Relaxed surfaces of PbMoO4 (I41/a)

Miller indices refer to the conventional cell with roughly a = 5.5 Å, c = 12.1 Å. A slab's termination, or an adsorbate's site, needn't be the most stable one. Unless it was free, the lattice is the bulk crystal's, which may come from another functional.

A (001) slab (4 Mo, 16 O and 4 Pb atoms), relaxed in r2SCAN:
24
Lattice="5.4547 0 0 0 5.4547 0 0 0 25.5916" pbc="T T F"
O 1.15 3.288 7.406
O 4.304 4.894 7.406
Pb 2.727 1.364 8.38
Mo 0 4.091 8.421
O 4.567 2.789 9.35
O 0.888 5.393 9.35
O 1.914 2.767 10.236
O 3.54 5.415 10.236
Pb 0 1.364 11.237
Mo 2.727 4.091 11.161
O 3.956 3.376 12.184
O 1.498 4.806 12.184
O 3.956 0.648 13.407
O 1.498 2.079 13.407
Mo 2.727 1.364 14.431
Pb 0 4.091 14.355
O 1.914 0.039 15.356
O 3.54 2.688 15.356
O 4.567 0.062 16.242
O 0.888 2.666 16.242
Mo 0 1.364 17.171
Pb 2.727 4.091 17.211
O 1.15 0.561 18.186
O 4.304 2.166 18.186

A (101) slab (6 Mo, 24 O and 6 Pb atoms), relaxed in r2SCAN:
36
Lattice="5.4547 0 0 -2.7274 6.621 0 0 0 28.2488" pbc="T T F"
O 3.18 2.267 7.354
Pb 1.462 0.246 7.501
O -0.606 4.53 7.868
O 2.21 5.525 8.291
Mo -1.201 3 8.505
O 0.193 1.857 8.744
O 2.703 0.299 9.452
Mo 1.354 5.779 9.79
O 3.404 3.223 10.064
O 0.686 4.302 10.516
O 2.557 6.418 10.911
Pb 1.437 1.925 10.998
Pb -1.355 4.612 12.281
O 2.856 0.14 12.386
O -0.628 2.19 12.78
O 2.127 3.189 13.207
Mo 4.116 0.732 13.489
O 2.691 6.17 13.8
O 0.036 4.706 14.449
Mo 1.339 3.522 14.76
O 3.328 1.066 15.042
O 0.628 2.064 15.469
O 2.598 4.114 15.863
Pb -1.372 6.263 15.967
Pb 4.017 2.329 17.251
O 0.171 4.457 17.338
O 2.042 6.573 17.732
O 2.051 1.032 18.185
Mo 1.374 5.096 18.458
O 2.751 3.955 18.797
O -0.193 2.397 19.505
Mo 1.201 1.254 19.743
O 0.517 5.35 19.958
O -2.122 6.346 20.38
Pb -1.462 4.008 20.748
O 2.275 1.987 20.895

A (213) slab (10 Mo, 40 O and 10 Pb atoms), relaxed in r2SCAN:
60
Lattice="7.1608 0 0 2.0776 12.0189 0 0 0 26.5912" pbc="T T F"
O 7.296 11.478 7.549
Pb 3.846 9.353 8.544
O 3.285 11.693 8.475
O 3.384 1.354 9.094
O 8.619 9.583 9.103
Mo 7.436 10.908 9.132
O 5.098 7.121 9.25
Mo 1.79 0.884 9.612
O 5.797 10.269 9.627
O 0.736 2.345 9.65
Pb 5.443 2.531 9.989
O 5.878 0.258 10.235
O 8.342 7.14 10.317
Pb 1.685 4.67 10.45
O 6.487 5.008 10.631
Mo 5.372 6.414 10.808
O 3.428 8.957 10.833
O 1.818 0.102 11.225
O 3.811 5.749 11.364
Mo 1.785 8.4 11.369
O 3.237 2.637 11.604
O 7.873 9.797 11.725
O 5.908 7.661 11.96
Pb 5.332 10.106 12.073
O 6.192 2.577 12.274
Pb 8.913 11.994 12.648
O 1.3 4.31 12.754
O 1.955 7.583 12.924
O 4.327 0.452 13.054
Mo 3.305 1.875 13.184
Mo 6.861 3.794 13.407
O 5.839 5.218 13.537
O 3.129 10.105 13.667
O 1.705 1.36 13.838
Pb 3.331 5.695 13.943
O 3.974 3.092 14.317
Pb 6.912 7.582 14.519
O 6.336 10.027 14.631
O 4.371 7.891 14.867
O 6.929 3.032 14.987
Mo 3.298 9.289 15.222
O 8.433 11.94 15.227
O 1.187 5.568 15.366
O 1.655 8.731 15.758
Mo 6.872 11.274 15.784
O 3.679 0.662 15.961
Pb 1.32 1 16.142
O 3.902 10.549 16.274
O 4.288 5.411 16.357
Pb 4.723 3.139 16.602
O 2.27 3.325 16.941
Mo 1.215 4.786 16.979
O 6.447 7.42 16.964
O 7.146 10.567 17.341
O 6.782 4.315 17.497
Mo 4.808 6.781 17.459
O 3.625 8.106 17.488
Pb 8.398 8.335 18.047
O 1.799 5.995 18.116
O 4.948 6.21 19.042

A (112) slab (8 Mo, 32 O and 8 Pb atoms), relaxed in r2SCAN:
48
Lattice="7.1608 0 0 0 7.7142 0 0 0 27.8033" pbc="T T F"
O 5.213 6.821 7.528
O 1.171 7.256 8.368
O 3.407 1.276 8.517
O 0.765 2.423 8.828
Mo 1.806 0.987 9.141
Pb 5.462 2.684 9.101
Pb 1.725 4.94 9.096
Mo 5.391 6.677 9.2
O 6.51 5.281 9.472
O 5.926 0.561 9.919
O 3.787 6.205 9.863
O 3.239 3.224 10.526
O 1.838 0.62 10.904
O 6.197 3.283 11.346
O 1.289 5.183 11.467
O 5.815 6.255 11.989
Mo 6.819 4.793 12.108
Pb 6.871 0.96 12.317
Mo 3.288 2.86 12.258
Pb 3.28 6.761 12.311
O 4.31 1.424 12.509
O 1.681 2.543 12.947
O 3.932 4.303 13.065
O 6.922 4.459 13.824
O 1.167 7.112 13.979
O 4.157 7.268 14.739
O 6.407 1.314 14.856
O 3.778 2.433 15.294
Mo 4.801 0.997 15.546
Pb 1.218 2.897 15.486
Pb 4.809 4.81 15.492
Mo 1.27 6.778 15.695
O 2.274 5.317 15.814
O 6.8 6.388 16.336
O 1.892 0.574 16.458
O 6.251 3.237 16.9
O 4.849 0.633 17.278
O 2.163 3.296 17.885
O 4.302 5.367 17.94
O 1.579 6.29 18.331
Mo 2.698 4.895 18.603
Pb 2.627 1.173 18.702
Mo 6.283 2.87 18.662
Pb 6.364 6.631 18.707
O 0.163 1.434 18.975
O 4.682 2.581 19.286
O 6.918 4.316 19.435
O 2.876 4.75 20.276
